Relaxed structures from a DFT study of interstitial F at the Σ3 (112)[1-10] symmetric tilt grain boundary in fluorite CoSi2

They can include metastable forms and reference structures, such as a clean host or a free molecule. Learned potentials proposed many of the starting structures, and made any amorphous part.

A slab (Co66FSi132), relaxed in r2SCAN with the first 27 atoms held:
199
Lattice="11.276 0 0 0 9.2068 0 0 0 36.63" pbc="T T F"
Si 0.942 2.056 15.955
Si 4.701 2.056 15.955
Si 8.459 2.056 15.955
Co 0.942 4.343 16.138
Co 4.701 4.343 16.138
Co 8.459 4.343 16.138
Si 0.942 6.712 16.061
Si 4.701 6.712 16.061
Si 8.459 6.712 16.061
Si 2.821 5.323 17.182
Si 6.58 5.323 17.182
Si 10.339 5.323 17.182
Co 2.821 7.716 17.198
Co 6.58 7.716 17.198
Co 10.339 7.716 17.198
Si 2.821 0.9 17.333
Si 6.58 0.9 17.333
Si 10.339 0.9 17.333
Si 0.942 2.677 18.299
Si 4.701 2.677 18.299
Si 8.459 2.677 18.299
Co 0.942 4.953 18.475
Co 4.701 4.953 18.475
Co 8.459 4.953 18.475
Si 0.942 7.269 18.515
Si 4.701 7.269 18.515
Si 8.459 7.269 18.515
Co 2.831 4.142 6.496
Co 6.59 4.142 6.496
Co 10.348 4.142 6.496
Si 2.828 6.377 6.549
Si 6.587 6.377 6.549
Si 10.345 6.377 6.549
Si 0.951 4.949 7.436
Si 4.709 4.949 7.436
Si 8.468 4.949 7.436
Co 0.949 7.263 7.412
Co 4.707 7.262 7.412
Co 8.466 7.262 7.412
Si 0.946 0.348 7.508
Si 4.704 0.348 7.508
Si 8.463 0.348 7.507
Co 2.826 1.196 8.455
Co 6.585 1.196 8.455
Co 10.343 1.196 8.455
Si 2.828 8.095 8.473
Si 6.587 8.095 8.473
Si 10.345 8.095 8.473
Si 2.823 3.446 8.587
Si 6.582 3.446 8.587
Si 10.34 3.446 8.587
Si 0.947 1.937 9.591
Si 4.705 1.937 9.591
Si 8.464 1.937 9.591
Co 0.946 4.244 9.637
Co 4.704 4.244 9.636
Co 8.463 4.244 9.636
Si 0.945 6.536 9.575
Si 4.704 6.536 9.575
Si 8.462 6.536 9.575
Si 2.824 0.434 10.634
Si 6.583 0.434 10.634
Si 10.341 0.434 10.634
Co 2.825 7.327 10.638
Co 6.584 7.327 10.638
Co 10.342 7.327 10.638
Si 2.826 5.025 10.681
Si 6.584 5.025 10.681
Si 10.343 5.025 10.681
Si 0.946 8.1 11.716
Si 4.704 8.1 11.716
Si 8.463 8.1 11.716
Co 0.945 1.18 11.765
Co 4.704 1.18 11.765
Co 8.462 1.18 11.765
Si 0.942 3.475 11.793
Si 4.7 3.475 11.793
Si 8.459 3.475 11.793
Si 2.821 6.552 12.812
Si 6.579 6.552 12.812
Si 10.338 6.552 12.812
Si 2.824 1.944 12.859
Si 6.582 1.944 12.858
Si 10.341 1.944 12.858
Co 2.822 4.246 12.864
Co 6.581 4.246 12.864
Co 10.339 4.246 12.864
Si 0.942 0.434 13.914
Si 4.7 0.434 13.914
Si 8.459 0.433 13.914
Si 0.943 5.035 13.927
Si 4.702 5.035 13.927
Si 8.46 5.035 13.927
Co 0.942 7.329 13.887
Co 4.701 7.329 13.887
Co 8.459 7.329 13.887
Si 2.822 8.108 14.909
Si 6.581 8.108 14.909
Si 10.339 8.108 14.909
Si 2.821 3.574 15.026
Si 6.58 3.575 15.026
Si 10.338 3.575 15.026
Co 2.822 1.181 15.096
Co 6.58 1.181 15.096
Co 10.339 1.181 15.096
Co 2.821 1.869 19.336
Co 6.58 1.869 19.337
Co 10.339 1.869 19.336
Si 2.822 8.74 19.431
Si 6.58 8.741 19.431
Si 10.338 8.74 19.43
Si 2.821 4.193 19.541
Si 6.58 4.193 19.543
Si 10.338 4.193 19.543
Si 0.942 1.147 20.529
Si 4.701 1.146 20.529
Si 8.46 1.148 20.529
Si 0.942 5.734 20.593
Si 4.701 5.734 20.593
Si 8.46 5.734 20.594
Co 0.941 8.069 20.586
Co 4.702 8.069 20.586
Co 8.459 8.07 20.588
Si 2.822 2.643 21.592
Si 6.581 2.645 21.593
Si 10.34 2.645 21.592
Co 2.821 4.961 21.674
Co 6.58 4.965 21.676
Co 10.338 4.965 21.676
Si 2.821 7.269 21.681
Si 6.58 7.27 21.685
Si 10.338 7.271 21.685
Co 0.943 1.899 22.688
Co 4.701 1.898 22.688
Co 8.46 1.901 22.687
Si 0.941 4.192 22.742
Si 4.7 4.191 22.742
Si 8.458 4.195 22.748
Si 0.94 8.807 22.755
Si 4.704 8.806 22.756
Si 8.46 8.81 22.759
Si 2.821 1.14 23.797
Si 6.58 1.143 23.799
Si 10.337 1.143 23.799
Si 2.824 5.732 23.84
Si 6.585 5.735 23.843
Si 10.34 5.735 23.843
Co 2.821 8.043 23.842
Co 6.583 8.044 23.853
Co 10.336 8.044 23.853
Si 0.943 2.656 24.878
Si 4.705 2.656 24.878
Si 8.462 2.66 24.877
Co 0.943 4.95 24.907
Co 4.706 4.949 24.906
Co 8.463 4.956 24.915
Si 0.943 7.252 24.911
Si 4.7 7.251 24.91
Si 8.459 7.259 24.931
Co 2.824 1.887 25.98
Co 6.585 1.889 25.979
Co 10.339 1.889 25.979
Si 2.824 4.197 26.001
Si 6.583 4.2 26.008
Si 10.341 4.201 26.008
Si 2.822 8.789 26.006
Si 6.586 8.793 26.019
Si 10.335 8.793 26.019
Si 0.946 1.129 27.047
Si 4.7 1.13 27.047
Si 8.461 1.148 27.064
Si 0.949 5.712 27.055
Si 4.704 5.712 27.054
Si 8.464 5.714 27.067
Co 0.944 8.011 27.092
Co 4.698 8.011 27.091
Co 8.459 8.022 27.134
Si 2.827 2.699 28.142
Si 6.581 2.689 28.131
Si 10.348 2.689 28.131
Co 2.827 4.993 28.171
Co 6.577 4.988 28.186
Co 10.351 4.988 28.187
Si 2.82 7.231 28.195
Si 6.57 7.226 28.192
Si 10.345 7.225 28.191
Si 0.951 8.848 29.136
Si 4.71 8.849 29.135
Co 0.969 1.854 29.228
Co 4.686 1.855 29.227
Si 0.955 4.127 29.152
Si 4.697 4.128 29.152
Si 8.464 4.162 29.151
Si 8.468 8.886 29.167
Co 8.466 1.907 29.251
Si 6.577 1.138 30.118
Si 10.354 1.137 30.117
Si 2.829 1.046 30.178
F 2.829 0.8 31.76

A slab (Co66FSi132), relaxed in r2SCAN with the first 27 atoms held:
199
Lattice="11.276 0 0 0 9.2068 0 0 0 36.63" pbc="T T F"
Si 0.942 2.056 15.955
Si 4.701 2.056 15.955
Si 8.459 2.056 15.955
Co 0.942 4.343 16.138
Co 4.701 4.343 16.138
Co 8.459 4.343 16.138
Si 0.942 6.712 16.061
Si 4.701 6.712 16.061
Si 8.459 6.712 16.061
Si 2.821 5.323 17.182
Si 6.58 5.323 17.182
Si 10.339 5.323 17.182
Co 2.821 7.716 17.198
Co 6.58 7.716 17.198
Co 10.339 7.716 17.198
Si 2.821 0.9 17.333
Si 6.58 0.9 17.333
Si 10.339 0.9 17.333
Si 0.942 2.677 18.299
Si 4.701 2.677 18.299
Si 8.459 2.677 18.299
Co 0.942 4.953 18.475
Co 4.701 4.953 18.475
Co 8.459 4.953 18.475
Si 0.942 7.269 18.515
Si 4.701 7.269 18.515
Si 8.459 7.269 18.515
F 4.704 0.798 5.879
Co 2.822 4.098 6.494
Co 6.599 4.097 6.494
Co 10.348 4.109 6.493
Si 10.346 6.342 6.541
Si 2.833 6.327 6.567
Si 6.582 6.327 6.567
Si 4.705 0.337 7.432
Si 0.948 4.918 7.429
Si 4.709 4.891 7.427
Si 8.471 4.918 7.428
Co 0.948 7.237 7.408
Co 8.468 7.236 7.408
Si 0.95 0.331 7.526
Si 8.46 0.331 7.526
Co 4.708 7.196 7.462
Si 2.835 8.09 8.444
Si 6.58 8.091 8.443
Co 2.82 1.171 8.502
Co 6.592 1.171 8.5
Co 10.344 1.181 8.459
Si 10.346 8.079 8.46
Si 2.826 3.422 8.592
Si 6.579 3.422 8.593
Si 10.34 3.431 8.59
Si 0.94 1.931 9.6
Si 4.706 1.927 9.568
Si 8.472 1.931 9.599
Co 0.944 4.237 9.638
Co 4.704 4.234 9.649
Co 8.465 4.237 9.637
Si 0.945 6.525 9.573
Si 4.703 6.515 9.605
Si 8.462 6.525 9.572
Si 10.342 0.426 10.639
Co 2.823 7.322 10.629
Co 6.585 7.323 10.628
Co 10.342 7.322 10.63
Si 2.827 0.419 10.655
Si 6.58 0.419 10.654
Si 2.823 5.016 10.68
Si 6.587 5.016 10.68
Si 10.343 5.02 10.679
Si 0.944 8.096 11.712
Si 4.704 8.097 11.712
Si 8.464 8.096 11.712
Co 0.942 1.177 11.773
Co 4.704 1.18 11.767
Co 8.465 1.177 11.772
Si 0.941 3.472 11.796
Si 4.701 3.471 11.798
Si 8.46 3.472 11.795
Si 10.338 6.549 12.809
Si 2.821 6.551 12.808
Si 6.58 6.551 12.808
Si 2.822 1.944 12.861
Si 6.584 1.945 12.861
Si 10.341 1.943 12.865
Co 2.821 4.246 12.864
Co 6.582 4.246 12.864
Co 10.339 4.244 12.865
Si 0.942 0.431 13.918
Si 4.7 0.432 13.915
Si 8.46 0.431 13.918
Si 0.943 5.035 13.927
Si 4.702 5.035 13.928
Si 8.461 5.035 13.927
Co 0.943 7.327 13.883
Co 4.701 7.33 13.883
Co 8.459 7.328 13.883
Si 2.823 8.105 14.91
Si 6.58 8.105 14.91
Si 10.339 8.105 14.908
Si 2.821 3.575 15.026
Si 6.58 3.575 15.025
Si 10.338 3.574 15.027
Co 2.823 1.18 15.097
Co 6.579 1.18 15.097
Co 10.339 1.179 15.1
Co 2.822 1.868 19.336
Co 6.58 1.868 19.336
Co 10.339 1.869 19.336
Si 2.821 8.739 19.431
Si 6.58 8.739 19.431
Si 10.338 8.74 19.43
Si 2.821 4.191 19.542
Si 6.58 4.191 19.542
Si 10.338 4.192 19.542
Si 0.942 1.146 20.529
Si 4.7 1.145 20.529
Si 8.459 1.146 20.529
Si 0.942 5.732 20.594
Si 4.701 5.732 20.594
Si 8.459 5.732 20.594
Co 0.941 8.068 20.587
Co 4.7 8.068 20.587
Co 8.459 8.068 20.587
Si 2.822 2.643 21.592
Si 6.581 2.643 21.592
Si 10.339 2.643 21.592
Co 2.821 4.961 21.676
Co 6.579 4.961 21.676
Co 10.338 4.961 21.676
Si 2.821 7.267 21.681
Si 6.58 7.266 21.681
Si 10.338 7.266 21.682
Co 0.942 1.897 22.688
Co 4.701 1.897 22.688
Co 8.459 1.897 22.688
Si 0.94 4.19 22.744
Si 4.699 4.19 22.744
Si 8.458 4.19 22.744
Si 0.942 8.806 22.757
Si 4.701 8.806 22.757
Si 8.46 8.806 22.757
Si 2.82 1.139 23.799
Si 6.579 1.139 23.799
Si 10.337 1.139 23.799
Si 2.823 5.729 23.842
Si 6.582 5.729 23.842
Si 10.34 5.729 23.842
Co 2.821 8.04 23.847
Co 6.58 8.04 23.846
Co 10.338 8.04 23.847
Si 0.943 2.651 24.879
Si 4.702 2.651 24.879
Si 8.461 2.651 24.879
Co 0.944 4.946 24.911
Co 4.703 4.946 24.911
Co 8.461 4.946 24.911
Si 0.941 7.248 24.913
Si 4.7 7.248 24.913
Si 8.458 7.248 24.913
Co 2.822 1.882 25.983
Co 6.581 1.882 25.983
Co 10.34 1.881 25.983
Si 2.823 4.191 26.006
Si 6.581 4.191 26.006
Si 10.34 4.191 26.006
Si 2.821 8.785 26.012
Si 6.58 8.785 26.012
Si 10.338 8.785 26.012
Si 0.942 1.131 27.055
Si 4.701 1.132 27.055
Si 8.46 1.131 27.055
Si 0.945 5.708 27.059
Si 4.704 5.708 27.059
Si 8.463 5.708 27.058
Co 0.94 8.009 27.099
Co 4.699 8.009 27.099
Co 8.457 8.009 27.098
Si 2.825 2.673 28.142
Si 6.583 2.673 28.142
Si 10.342 2.673 28.142
Co 2.825 4.979 28.184
Co 6.584 4.979 28.184
Co 10.342 4.979 28.184
Si 2.818 7.221 28.188
Si 6.577 7.221 28.188
Si 10.335 7.221 28.188
Si 0.945 4.13 29.139
Si 4.704 4.13 29.139
Si 8.462 4.13 29.14
Si 0.949 8.843 29.146
Si 4.707 8.843 29.146
Si 8.466 8.842 29.146
Co 0.947 1.863 29.246
Co 4.705 1.863 29.246
Co 8.464 1.862 29.247
Si 2.826 1.098 30.136
Si 6.585 1.099 30.135
Si 10.344 1.098 30.135
